Relaxed structures from a DFT study of N on O's site next to a vacancy of O in ZnO (P63mc)

They can include metastable forms and reference structures, such as a clean host or a free molecule. Learned potentials proposed many of the starting structures, and made any amorphous part.

A periodic cell (NO148Zn150, charge +2, net moment 1 μB), relaxed in r2SCAN:
299
Lattice="16.1778 0 0 -8.0889 14.0103 0 0 0 15.6339" pbc="T T T"
Zn 0.008 1.863 0.011
Zn 6.481 1.867 0.005
Zn 9.697 1.871 0.005
Zn 4.849 4.66 0.003
Zn 8.078 4.674 -0.001
Zn 11.295 4.687 0.012
Zn -3.243 7.478 0.005
Zn 0.002 7.468 0.004
Zn 3.234 7.471 0.004
Zn 9.697 7.479 -0.001
Zn -4.847 10.266 0.005
Zn 4.853 10.275 0.004
Zn 8.096 10.282 0.004
Zn 3.24 13.077 0.004
Zn 3.244 1.829 0.066
Zn 12.893 1.902 0.077
Zn -1.671 4.695 0.077
Zn 1.637 4.667 0.065
Zn -6.433 13.089 0.066
Zn 6.483 13.061 0.065
O -0.023 1.881 2.002
O 3.232 1.861 2.02
O 6.466 1.866 1.975
O 9.703 1.87 1.976
O 12.932 1.874 2.029
O -1.628 4.675 2.029
O 1.609 4.664 2.018
O 4.843 4.666 1.973
O 8.08 4.672 1.972
O 11.315 4.675 1.983
O -3.239 7.474 1.976
O -0.001 7.468 1.975
O 3.231 7.469 1.975
O 6.465 7.476 1.969
O 9.701 7.478 1.972
O -4.854 10.279 1.975
O -1.615 10.271 1.97
O 1.621 10.272 1.972
O 4.853 10.28 1.975
O 8.087 10.285 1.973
O -6.467 13.083 2.02
O -3.232 13.074 1.97
O 0.004 13.076 1.97
O 3.238 13.079 1.975
O 6.472 13.087 2.018
Zn 1.592 0.949 2.647
Zn 4.866 0.921 2.621
Zn 8.087 0.93 2.605
Zn 11.304 0.926 2.627
Zn 3.24 3.739 2.634
Zn 6.468 3.736 2.605
Zn 9.695 3.738 2.609
Zn 12.918 3.75 2.643
Zn 1.615 6.549 2.622
Zn 4.852 6.539 2.604
Zn 8.084 6.541 2.6
Zn 11.316 6.547 2.609
Zn -1.621 6.559 2.627
Zn -3.233 9.343 2.605
Zn 0.003 9.341 2.604
Zn 3.236 9.34 2.606
Zn 6.47 9.341 2.604
Zn 9.705 9.343 2.605
Zn -4.836 12.137 2.622
Zn -1.609 12.137 2.601
Zn 1.618 12.139 2.604
Zn 4.843 12.139 2.622
Zn 8.088 12.136 2.634
Zn 14.553 0.945 2.658
Zn -0.013 3.736 2.658
O 1.604 0.942 4.63
O 4.858 0.929 4.592
O 8.088 0.931 4.58
O 11.315 0.93 4.598
O 14.561 0.94 4.64
O -0.005 3.732 4.64
O 3.238 3.739 4.602
O 6.468 3.736 4.579
O 9.701 3.736 4.583
O 12.931 3.742 4.613
O -1.619 6.548 4.598
O 1.616 6.544 4.594
O 4.852 6.539 4.578
O 8.085 6.54 4.575
O 11.321 6.543 4.583
O -3.234 9.342 4.58
O 0.002 9.34 4.579
O 3.236 9.34 4.581
O 6.47 9.341 4.578
O 9.705 9.342 4.579
O -4.847 12.141 4.592
O -1.613 12.139 4.576
O 1.619 12.14 4.579
O 4.848 12.14 4.594
O 8.087 12.138 4.602
Zn 3.25 1.87 5.207
Zn 6.477 1.871 5.209
Zn 9.696 1.872 5.214
Zn 12.92 1.874 5.219
Zn -1.634 4.686 5.219
Zn 1.626 4.683 5.215
Zn 4.863 4.677 5.215
Zn 8.084 4.675 5.206
Zn 11.305 4.681 5.218
Zn -3.244 7.479 5.214
Zn 0.001 7.481 5.221
Zn 3.24 7.476 5.212
Zn 6.47 7.473 5.206
Zn 9.7 7.474 5.206
Zn -4.853 10.267 5.209
Zn -1.615 10.273 5.206
Zn 1.618 10.274 5.207
Zn 4.853 10.268 5.212
Zn 8.087 10.262 5.214
Zn -6.466 13.063 5.207
Zn -3.223 13.069 5.213
Zn 0.002 13.074 5.206
Zn 3.228 13.071 5.221
Zn 6.464 13.062 5.215
Zn -0.006 1.871 5.276
O 3.259 1.874 7.192
O 6.479 1.873 7.186
O 9.701 1.872 7.192
O 12.92 1.876 7.204
O -1.637 4.685 7.204
O 1.633 4.683 7.2
O 4.86 4.674 7.191
O 8.086 4.674 7.183
O 11.314 4.676 7.195
O -3.242 7.474 7.192
O 0.001 7.472 7.2
O 3.242 7.473 7.191
O 6.471 7.472 7.183
O 9.702 7.472 7.183
O -4.853 10.264 7.186
O -1.614 10.272 7.185
O 1.619 10.273 7.187
O 4.856 10.268 7.191
O 8.089 10.266 7.191
O -6.465 13.053 7.192
O -3.228 13.072 7.19
O 0.003 13.074 7.185
O 3.236 13.075 7.2
O 6.467 13.056 7.2
O -0.003 1.87 7.304
Zn 1.678 0.899 7.753
Zn 4.879 0.926 7.806
Zn 8.089 0.928 7.808
Zn 11.3 0.929 7.82
Zn 14.496 0.899 7.77
Zn 3.252 3.745 7.81
Zn 6.477 3.739 7.813
Zn 9.697 3.74 7.813
Zn 12.922 3.748 7.817
Zn -0.002 3.808 7.77
Zn 4.86 6.541 7.815
Zn 8.087 6.539 7.809
Zn 11.316 6.544 7.813
Zn -1.626 6.561 7.82
Zn 1.626 6.558 7.821
Zn -3.231 9.343 7.808
Zn 0.002 9.345 7.815
Zn 3.234 9.341 7.809
Zn 6.472 9.333 7.815
Zn 9.707 9.334 7.813
Zn -4.833 12.124 7.806
Zn -1.608 12.137 7.814
Zn 1.615 12.137 7.815
Zn 4.84 12.125 7.821
Zn 8.089 12.123 7.81
O 1.641 0.92 9.784
O 4.868 0.923 9.788
O 8.092 0.927 9.788
O 11.321 0.931 9.804
O 14.539 0.923 9.807
O 3.236 3.735 9.795
O 6.47 3.736 9.793
O 9.704 3.738 9.793
O 12.939 3.737 9.804
O -0.001 3.76 9.807
O -1.617 6.542 9.804
O 1.62 6.538 9.806
O 4.857 6.534 9.796
O 8.088 6.539 9.789
O 11.321 6.539 9.793
O -3.229 9.341 9.788
O 0.005 9.337 9.797
O 3.236 9.34 9.79
O 6.476 9.339 9.796
O 9.706 9.341 9.793
O -4.837 12.135 9.788
O -1.609 12.137 9.794
O 1.623 12.139 9.797
O 4.854 12.14 9.806
O 8.09 12.142 9.795
Zn 0.003 1.866 9.897
Zn 3.268 1.869 10.383
Zn 6.484 1.869 10.405
Zn 9.696 1.874 10.407
Zn 12.917 1.879 10.411
Zn -1.64 4.686 10.411
Zn 1.64 4.681 10.412
Zn 4.861 4.672 10.421
Zn 8.087 4.675 10.414
Zn 11.311 4.677 10.419
Zn -3.246 7.478 10.407
Zn 0.002 7.477 10.421
Zn 3.247 7.477 10.408
Zn 6.475 7.47 10.417
Zn 9.701 7.472 10.414
Zn -4.848 10.262 10.405
Zn -1.613 10.271 10.416
Zn 1.621 10.272 10.417
Zn 4.855 10.262 10.408
Zn 8.091 10.266 10.421
Zn -6.456 13.048 10.383
Zn -3.221 13.068 10.416
Zn 0.005 13.073 10.416
Zn 3.232 13.072 10.421
Zn 6.473 13.051 10.412
O 3.26 1.858 12.361
O 6.486 1.877 12.387
O 9.693 1.883 12.389
O 12.931 1.885 12.402
O -1.638 4.671 12.402
O 1.636 4.657 12.405
O 4.841 4.659 12.405
O 8.083 4.676 12.394
O 11.322 4.672 12.401
O 0.004 7.45 12.408
O -3.256 7.476 12.389
O 3.255 7.472 12.391
O 6.472 7.472 12.398
O 9.698 7.474 12.394
O -4.854 10.256 12.387
O -1.612 10.266 12.397
O 1.626 10.269 12.398
O 4.863 10.257 12.391
O 8.093 10.29 12.405
O -6.451 13.06 12.361
O -3.233 13.075 12.402
O 0.01 13.075 12.397
O 3.257 13.084 12.408
O 6.491 13.067 12.405
Zn 4.917 0.928 13.025
Zn 8.09 0.929 13.025
Zn 11.259 0.938 13.031
Zn 6.478 3.742 13.024
Zn 9.694 3.749 13.027
Zn 4.867 6.532 13.026
Zn 8.087 6.539 13.027
Zn 11.307 6.542 13.027
Zn -1.654 6.593 13.031
Zn 1.656 6.582 13.03
Zn -3.231 9.341 13.025
Zn 0.007 9.338 13.023
Zn 3.24 9.337 13.026
Zn 6.483 9.332 13.026
Zn 9.705 9.331 13.024
Zn -4.816 12.089 13.025
Zn -1.602 12.133 13.021
Zn 1.623 12.137 13.023
Zn 4.834 12.087 13.03
Zn 3.257 3.713 13.051
Zn 12.913 3.753 13.064
Zn 8.12 12.135 13.051
Zn 1.969 0.731 13.191
Zn 14.184 0.721 13.203
Zn -0.004 4.167 13.203
O 4.853 0.934 15.002
O 8.089 0.93 15
O 11.329 0.94 15.002
N 1.583 0.954 15.004
O 3.214 3.685 15.026
O 6.46 3.731 15.001
O 9.696 3.737 15.003
O 12.928 3.744 15.029
O -1.621 6.531 15.002
O 1.618 6.509 15.003
O 4.845 6.524 15.004
O 8.081 6.542 15.003
O 11.319 6.546 15.003
O -3.232 9.341 15
O 0.008 9.328 14.999
O 3.243 9.336 15.001
O 6.479 9.354 15.004
O 9.705 9.352 15.001
O -4.854 12.142 15.002
O -1.609 12.137 14.997
O 1.632 12.141 14.999
O 4.879 12.157 15.003
O 8.122 12.186 15.026
O 14.521 0.949 15.055
O -0.032 3.762 15.055
Zn 6.464 7.476 15.629
Zn -1.608 10.269 15.63
Zn 1.621 10.272 15.632
Zn -3.22 13.067 15.631
Zn 0.01 13.07 15.63

A periodic cell (NO148Zn150, charge +1), relaxed in r2SCAN:
299
Lattice="16.1778 0 0 -8.0889 14.0103 0 0 0 15.6339" pbc="T T T"
Zn 0.03 1.85 0.001
Zn 3.176 1.851 0.013
Zn 6.469 1.872 0.002
Zn 9.694 1.87 0.007
Zn 4.867 4.675 0.005
Zn 8.088 4.673 0.001
Zn 11.303 4.683 0.015
Zn -3.244 7.481 0.007
Zn -0.001 7.472 0.003
Zn 3.237 7.471 0.001
Zn 6.471 7.472 0
Zn 9.703 7.472 0.001
Zn -4.858 10.273 0.002
Zn 4.855 10.273 0.001
Zn 8.092 10.259 0.005
Zn -6.486 13.137 0.013
Zn 3.236 13.077 0.003
Zn 12.894 1.897 0.079
Zn -1.667 4.697 0.079
Zn 1.648 4.663 0.057
Zn 6.492 13.053 0.057
O -0.03 1.885 2.006
O 3.24 1.877 2.012
O 6.476 1.871 1.977
O 9.706 1.869 1.98
O 12.928 1.873 2.034
O -1.629 4.679 2.034
O 1.61 4.673 2.018
O 4.857 4.677 1.981
O 8.09 4.672 1.976
O 11.319 4.673 1.988
O -3.237 7.472 1.98
O -0.002 7.473 1.977
O 3.232 7.473 1.975
O 6.47 7.473 1.975
O 9.706 7.47 1.976
O -4.853 10.268 1.977
O -1.617 10.273 1.971
O 1.617 10.274 1.973
O 4.85 10.277 1.975
O 8.084 10.267 1.981
O -6.477 13.067 2.012
O -3.234 13.075 1.965
O 0.002 13.076 1.971
O 3.233 13.077 1.977
O 6.465 13.081 2.018
Zn 1.604 0.942 2.594
Zn 4.856 0.931 2.593
Zn 8.086 0.93 2.603
Zn 11.305 0.924 2.628
Zn 14.558 0.94 2.646
Zn -0.006 3.735 2.646
Zn 3.247 3.74 2.614
Zn 6.472 3.737 2.602
Zn 9.7 3.736 2.611
Zn 12.924 3.747 2.645
Zn 4.853 6.543 2.605
Zn 8.087 6.539 2.603
Zn 11.321 6.544 2.611
Zn -1.619 6.56 2.628
Zn 1.616 6.551 2.616
Zn -3.234 9.344 2.603
Zn -0.001 9.345 2.603
Zn 3.233 9.341 2.604
Zn 6.466 9.338 2.605
Zn 9.706 9.338 2.603
Zn -4.85 12.141 2.593
Zn -1.619 12.143 2.592
Zn 1.613 12.14 2.603
Zn 4.841 12.137 2.616
Zn 8.091 12.13 2.614
O 1.606 0.941 4.601
O 4.862 0.929 4.576
O 8.091 0.931 4.58
O 11.316 0.928 4.602
O 14.559 0.938 4.634
O -0.004 3.735 4.634
O 3.241 3.746 4.593
O 6.474 3.737 4.579
O 9.705 3.735 4.588
O 12.933 3.741 4.616
O -1.618 6.548 4.602
O 1.616 6.549 4.592
O 4.852 6.543 4.582
O 8.088 6.538 4.58
O 11.324 6.54 4.588
O -3.231 9.339 4.58
O 0.001 9.341 4.581
O 3.233 9.341 4.582
O 6.466 9.338 4.582
O 9.707 9.337 4.58
O -4.845 12.137 4.576
O -1.612 12.139 4.571
O 1.617 12.14 4.581
O 4.843 12.138 4.592
O 8.083 12.133 4.593
Zn 0.001 1.867 5.249
Zn 3.248 1.869 5.176
Zn 6.475 1.869 5.198
Zn 9.697 1.87 5.216
Zn 12.923 1.871 5.216
Zn -1.63 4.684 5.216
Zn 1.629 4.683 5.203
Zn 4.864 4.677 5.205
Zn 8.087 4.673 5.208
Zn 11.309 4.679 5.222
Zn -3.242 7.479 5.216
Zn 0.001 7.482 5.221
Zn 3.24 7.477 5.211
Zn 6.472 7.471 5.206
Zn 9.703 7.472 5.208
Zn -4.852 10.27 5.198
Zn -1.616 10.276 5.205
Zn 1.617 10.275 5.208
Zn 4.851 10.268 5.211
Zn 8.088 10.261 5.205
Zn -6.466 13.065 5.176
Zn -3.228 13.072 5.193
Zn -0.001 13.074 5.205
Zn 3.227 13.07 5.221
Zn 6.465 13.06 5.203
O 3.26 1.875 7.167
O 6.482 1.872 7.177
O 9.703 1.871 7.195
O 12.921 1.875 7.203
O -1.635 4.685 7.203
O 1.633 4.685 7.19
O 4.864 4.675 7.183
O 8.09 4.672 7.186
O 11.317 4.674 7.199
O -3.24 7.474 7.195
O 0.002 7.474 7.201
O 3.241 7.474 7.191
O 6.473 7.471 7.184
O 9.705 7.47 7.186
O -4.852 10.262 7.177
O -1.614 10.273 7.185
O 1.618 10.274 7.188
O 4.854 10.268 7.191
O 8.089 10.262 7.183
O -6.465 13.051 7.167
O -3.227 13.071 7.173
O 0.003 13.073 7.185
O 3.235 13.074 7.201
O 6.465 13.055 7.19
O -0.001 1.869 7.283
Zn 1.681 0.897 7.732
Zn 4.877 0.926 7.79
Zn 8.087 0.929 7.809
Zn 11.304 0.928 7.822
Zn 14.504 0.899 7.76
Zn 3.253 3.741 7.794
Zn 6.477 3.736 7.809
Zn 9.699 3.739 7.817
Zn 12.927 3.745 7.82
Zn 0.002 3.802 7.76
Zn 4.86 6.539 7.812
Zn 8.089 6.538 7.811
Zn 11.318 6.543 7.817
Zn -1.623 6.559 7.822
Zn 1.626 6.556 7.819
Zn -3.232 9.344 7.809
Zn 0.001 9.346 7.818
Zn 3.234 9.341 7.812
Zn 6.473 9.333 7.812
Zn 9.709 9.335 7.809
Zn -4.835 12.126 7.79
Zn -1.614 12.14 7.811
Zn 1.613 12.138 7.818
Zn 4.842 12.126 7.819
Zn 8.093 12.124 7.794
O 1.648 0.916 9.758
O 4.871 0.922 9.767
O 8.092 0.928 9.787
O 11.324 0.931 9.805
O 14.545 0.922 9.797
O 3.238 3.737 9.775
O 6.472 3.734 9.788
O 9.708 3.737 9.796
O 12.944 3.735 9.805
O 0.002 3.755 9.797
O -1.615 6.54 9.805
O 1.62 6.538 9.802
O 4.857 6.535 9.791
O 8.09 6.537 9.789
O 11.324 6.537 9.796
O -3.229 9.34 9.787
O 0.003 9.338 9.798
O 3.235 9.34 9.791
O 6.476 9.338 9.791
O 9.709 9.34 9.788
O -4.834 12.133 9.767
O -1.611 12.138 9.79
O 1.621 12.14 9.798
O 4.854 12.14 9.802
O 8.089 12.14 9.775
Zn 0.014 1.86 9.894
Zn 3.271 1.87 10.376
Zn 6.478 1.867 10.407
Zn 9.697 1.871 10.411
Zn 12.925 1.874 10.414
Zn -1.632 4.681 10.414
Zn 1.644 4.676 10.409
Zn 4.86 4.669 10.417
Zn 8.086 4.672 10.416
Zn 11.316 4.675 10.424
Zn -3.243 7.479 10.411
Zn 0.004 7.477 10.424
Zn 3.248 7.475 10.41
Zn 6.475 7.47 10.417
Zn 9.703 7.473 10.416
Zn -4.849 10.269 10.407
Zn -1.616 10.274 10.419
Zn 1.62 10.273 10.421
Zn 4.857 10.262 10.41
Zn 8.093 10.269 10.417
Zn -6.455 13.045 10.376
Zn 6.479 13.05 10.409
Zn -3.228 13.072 10.415
Zn 0.001 13.074 10.419
Zn 3.233 13.07 10.424
O 3.266 1.867 12.336
O -6.455 13.05 12.336
O 6.483 1.876 12.384
O 9.695 1.88 12.391
O 12.94 1.878 12.402
O -1.628 4.667 12.402
O 1.636 4.661 12.396
O 4.847 4.663 12.394
O 8.088 4.674 12.393
O 11.329 4.667 12.403
O -3.252 7.476 12.391
O 0.005 7.453 12.409
O 3.255 7.474 12.39
O 6.474 7.47 12.394
O 9.703 7.471 12.393
O -4.854 10.26 12.384
O -1.615 10.269 12.398
O 1.623 10.271 12.4
O 4.861 10.256 12.39
O 8.092 10.283 12.394
O -3.238 13.078 12.395
O 0.005 13.076 12.398
O 3.254 13.081 12.409
O 6.488 13.064 12.396
Zn 4.895 0.936 13.035
Zn 8.083 0.932 13.028
Zn 11.266 0.936 13.034
Zn 6.473 3.74 13.025
Zn 9.697 3.746 13.03
Zn 4.868 6.529 13.029
Zn 8.088 6.538 13.028
Zn 11.311 6.541 13.03
Zn -1.65 6.588 13.034
Zn 1.657 6.577 13.034
Zn -3.237 9.346 13.028
Zn 0.003 9.341 13.028
Zn 3.24 9.337 13.03
Zn 6.486 9.332 13.029
Zn 9.704 9.336 13.025
Zn -4.834 12.105 13.035
Zn -1.616 12.141 13.026
Zn 1.619 12.139 13.028
Zn 4.839 12.088 13.034
Zn 3.259 3.706 13.058
Zn 12.923 3.747 13.067
Zn 8.127 12.137 13.058
Zn 14.204 0.718 13.212
Zn 1.934 0.751 13.188
Zn 0.009 4.152 13.212
O 8.09 0.934 15.001
O 11.322 0.94 15.004
N 1.585 0.953 15.002
O 4.86 0.951 15.002
O 6.478 3.74 14.999
O 9.706 3.735 15.004
O 12.931 3.742 15.031
O 3.249 3.758 15.018
O -1.625 6.536 15.004
O 1.614 6.523 15.004
O 4.854 6.543 15.002
O 8.089 6.538 15.003
O 11.324 6.539 15.004
O -3.235 9.339 15.001
O 0 9.336 15.002
O 3.235 9.34 15.003
O 6.467 9.337 15.002
O 9.707 9.333 14.999
O -4.864 12.128 15.002
O -1.625 12.146 15
O 1.621 12.144 15.002
O 8.077 12.119 15.018
O 4.864 12.153 15.004
O 14.502 0.942 15.063
O -0.037 3.782 15.063
Zn -1.62 10.279 15.628
Zn 1.616 10.275 15.632
Zn -3.256 13.088 15.619
Zn -0.006 13.076 15.628

A periodic cell (NO148Zn150, charge -1), relaxed in r2SCAN:
299
Lattice="16.1778 0 0 -8.0889 14.0103 0 0 0 15.6339" pbc="T T T"
Zn -0.006 7.468 0.002
Zn 3.234 7.468 0.001
Zn -1.625 10.273 0.002
Zn 1.615 10.274 0.003
Zn 4.857 10.276 0.003
Zn -0.005 13.079 0.001
Zn 3.238 13.079 0.003
O 0.017 1.856 1.913
O 3.217 1.858 1.896
O -6.474 13.099 1.913
O 6.475 1.872 1.97
O 9.711 1.868 1.977
O 12.948 1.868 1.973
O -1.615 4.665 1.964
O 1.611 4.676 1.971
O 4.858 4.673 1.97
O 8.094 4.674 1.973
O 11.327 4.671 1.976
O -3.234 7.474 1.974
O -0.003 7.474 1.98
O 3.234 7.475 1.98
O 6.473 7.477 1.977
O 9.708 7.476 1.976
O -4.857 10.28 1.965
O -1.619 10.272 1.98
O 1.616 10.274 1.982
O 4.852 10.276 1.981
O 8.091 10.281 1.973
O -3.234 13.068 1.971
O 0.001 13.075 1.98
O 3.235 13.076 1.981
O 6.467 13.075 1.975
Zn 4.836 0.943 2.548
Zn 3.234 3.718 2.548
Zn 1.624 0.939 2.593
Zn 8.087 0.937 2.597
Zn 11.331 0.937 2.602
Zn 14.581 0.942 2.573
Zn 0.003 3.714 2.568
Zn 6.473 3.738 2.594
Zn 9.708 3.737 2.601
Zn 12.947 3.736 2.599
Zn -1.619 6.53 2.597
Zn 1.616 6.535 2.602
Zn 4.854 6.536 2.597
Zn 8.09 6.54 2.601
Zn 11.325 6.54 2.601
Zn -3.244 9.345 2.597
Zn -0.003 9.339 2.609
Zn 3.235 9.34 2.608
Zn 6.476 9.346 2.602
Zn 9.708 9.345 2.599
Zn -1.622 12.144 2.603
Zn 1.617 12.143 2.608
Zn 4.855 12.144 2.608
Zn -4.872 12.157 2.568
Zn 8.106 12.158 2.573
O 4.85 0.935 4.538
O 3.234 3.734 4.538
O 1.615 0.933 4.562
O 8.089 0.934 4.578
O 11.325 0.935 4.582
O 14.563 0.936 4.558
O -0.002 3.731 4.553
O 6.472 3.737 4.573
O 9.707 3.737 4.582
O 12.943 3.736 4.58
O -1.62 6.536 4.579
O 1.616 6.538 4.582
O 4.853 6.54 4.578
O 8.089 6.539 4.582
O 11.324 6.539 4.582
O -3.239 9.341 4.579
O -0.003 9.34 4.588
O 3.234 9.341 4.587
O 6.472 9.342 4.582
O 9.706 9.342 4.58
O -4.86 12.144 4.553
O -1.619 12.142 4.582
O 1.617 12.142 4.587
O 4.853 12.143 4.587
O 8.091 12.145 4.558
Zn 0 1.87 5.197
Zn 3.239 1.871 5.178
Zn 6.461 1.865 5.191
Zn 9.704 1.868 5.209
Zn 12.949 1.866 5.204
Zn -1.61 4.665 5.204
Zn 1.619 4.659 5.187
Zn 4.844 4.664 5.191
Zn 8.085 4.669 5.21
Zn 11.326 4.669 5.21
Zn -3.235 7.473 5.208
Zn -0.002 7.468 5.211
Zn 3.235 7.469 5.21
Zn 6.469 7.471 5.209
Zn 9.706 7.475 5.21
Zn -4.855 10.285 5.204
Zn -1.623 10.276 5.211
Zn 1.616 10.274 5.214
Zn 4.854 10.274 5.212
Zn 8.089 10.283 5.203
Zn -6.471 13.077 5.197
Zn -3.245 13.084 5.187
Zn -0.004 13.079 5.21
Zn 3.235 13.078 5.212
Zn 6.478 13.081 5.198
O 3.233 1.867 7.146
O -0.005 1.87 7.169
O 6.464 1.867 7.169
O 9.703 1.867 7.188
O 12.944 1.866 7.184
O -1.614 4.667 7.184
O 1.615 4.664 7.166
O 4.848 4.666 7.169
O 8.084 4.668 7.189
O 11.324 4.669 7.19
O -3.236 7.473 7.189
O -0.001 7.47 7.19
O 3.233 7.469 7.188
O 6.468 7.471 7.188
O 9.705 7.474 7.19
O -4.855 10.281 7.184
O -1.621 10.276 7.19
O 1.615 10.274 7.193
O 4.852 10.274 7.191
O 8.087 10.278 7.184
O -6.473 13.073 7.168
O -3.243 13.078 7.166
O -0.004 13.077 7.188
O 3.233 13.077 7.191
O 6.473 13.078 7.179
Zn 1.623 0.938 7.797
Zn 4.838 0.939 7.813
Zn 8.076 0.939 7.816
Zn 11.323 0.937 7.816
Zn 14.567 0.936 7.819
Zn 0.007 3.73 7.822
Zn 3.232 3.722 7.813
Zn 6.459 3.73 7.815
Zn 9.702 3.736 7.817
Zn 12.946 3.734 7.815
Zn -1.619 6.533 7.818
Zn 1.617 6.524 7.814
Zn 4.85 6.526 7.816
Zn 8.085 6.536 7.817
Zn 11.323 6.539 7.817
Zn -3.241 9.343 7.818
Zn -0.004 9.339 7.818
Zn 3.234 9.336 7.818
Zn 6.472 9.339 7.816
Zn 9.706 9.346 7.815
Zn 1.612 12.144 7.818
Zn 4.856 12.145 7.813
Zn 8.093 12.149 7.819
Zn -4.856 12.153 7.822
Zn -1.631 12.15 7.814
O 1.606 0.928 9.75
O 4.837 0.938 9.771
O 8.079 0.937 9.793
O 11.321 0.936 9.794
O 14.562 0.936 9.795
O 0.003 3.725 9.799
O 3.23 3.721 9.771
O 6.463 3.732 9.792
O 9.703 3.736 9.796
O 12.943 3.736 9.795
O -1.621 6.533 9.797
O 1.615 6.529 9.791
O 4.85 6.529 9.792
O 8.086 6.536 9.796
O 11.324 6.539 9.796
O -3.242 9.341 9.797
O -0.005 9.338 9.796
O 3.232 9.337 9.796
O 6.471 9.338 9.794
O 9.706 9.342 9.794
O -1.628 12.146 9.791
O 1.613 12.143 9.796
O 4.851 12.142 9.793
O 8.091 12.145 9.795
O -4.862 12.152 9.799
Zn 0.023 1.853 10.444
Zn 6.441 1.859 10.432
Zn 9.696 1.866 10.424
Zn 12.945 1.866 10.423
Zn 4.83 4.65 10.432
Zn -1.609 4.662 10.428
Zn 1.633 4.652 10.436
Zn 8.076 4.664 10.423
Zn 11.323 4.668 10.422
Zn -3.235 7.473 10.426
Zn 0.002 7.466 10.422
Zn 3.233 7.463 10.421
Zn 6.463 7.466 10.424
Zn 9.703 7.473 10.422
Zn -4.857 10.288 10.428
Zn -1.623 10.281 10.422
Zn 1.614 10.273 10.423
Zn 4.852 10.273 10.421
Zn 8.088 10.279 10.423
Zn -6.474 13.106 10.444
Zn -3.245 13.1 10.436
Zn -0.011 13.08 10.421
Zn 3.233 13.077 10.421
Zn 6.472 13.078 10.422
Zn 3.205 1.851 10.544
O -0.017 1.838 12.42
O 6.49 1.856 12.406
O 9.711 1.866 12.403
O 12.937 1.865 12.402
O -1.608 4.66 12.407
O 1.608 4.7 12.407
O 4.851 4.694 12.406
O 8.084 4.668 12.401
O 11.325 4.67 12.401
O -3.234 7.474 12.407
O -0.007 7.477 12.401
O 3.234 7.482 12.4
O 6.471 7.479 12.403
O 9.706 7.474 12.401
O -4.858 10.289 12.407
O -1.617 10.267 12.401
O 1.616 10.274 12.402
O 4.851 10.273 12.401
O 8.083 10.273 12.402
O -6.507 13.078 12.42
O -3.216 13.055 12.407
O 0.007 13.071 12.4
O 3.232 13.076 12.401
O 6.455 13.068 12.4
N 3.189 1.842 12.476
Zn 8.089 0.93 13.032
Zn 11.323 0.933 13.033
Zn 14.55 0.924 13.035
Zn 4.8 0.96 13.017
Zn 0.025 3.713 13.02
Zn 3.23 3.678 13.017
Zn 6.449 3.724 13.016
Zn 9.701 3.735 13.025
Zn 12.946 3.734 13.024
Zn -1.615 6.53 13.029
Zn 1.617 6.546 13.03
Zn 4.849 6.541 13.032
Zn 8.085 6.535 13.025
Zn 11.323 6.538 13.027
Zn -3.243 9.348 13.029
Zn -0.003 9.34 13.03
Zn 3.233 9.342 13.031
Zn 6.469 9.341 13.033
Zn 9.706 9.346 13.024
Zn -1.613 12.139 13.03
Zn 1.617 12.141 13.031
Zn 4.844 12.138 13.029
Zn 8.074 12.14 13.035
Zn -4.861 12.177 13.02
Zn 1.638 0.946 13.129
O 4.824 0.932 15.042
O 8.089 0.937 15.014
O 11.346 0.938 15.013
O 14.62 0.942 15.016
O 0.026 3.655 15.008
O 3.219 3.713 15.042
O 6.473 3.738 15.001
O 9.712 3.737 15.006
O 12.949 3.732 15.003
O -1.616 6.516 15.011
O 1.613 6.538 15.012
O 4.855 6.538 15.014
O 8.092 6.544 15.006
O 11.326 6.54 15.006
O -0.004 9.339 15.01
O 3.237 9.342 15.011
O 9.706 9.35 15.003
O -3.255 9.355 15.011
O 6.485 9.358 15.013
O -1.621 12.139 15.012
O 1.619 12.144 15.011
O 4.859 12.146 15.009
O -4.911 12.207 15.008
O 8.125 12.192 15.016
Zn 0.201 1.738 15.549
Zn 3.095 1.788 15.509
Zn -6.484 13.317 15.549
Zn 6.446 1.867 15.619
Zn 9.714 1.867 15.63
Zn 12.986 1.864 15.627
Zn -1.583 4.627 15.617
Zn 4.839 4.65 15.619
Zn 1.612 4.661 15.621
Zn 8.087 4.67 15.625
Zn 11.334 4.668 15.629
Zn -3.231 7.476 15.626
Zn 6.473 7.48 15.63
Zn 9.709 7.482 15.629
Zn -4.874 10.327 15.617
Zn 8.107 10.316 15.627
Zn -3.247 13.077 15.622
Zn 6.479 13.082 15.631
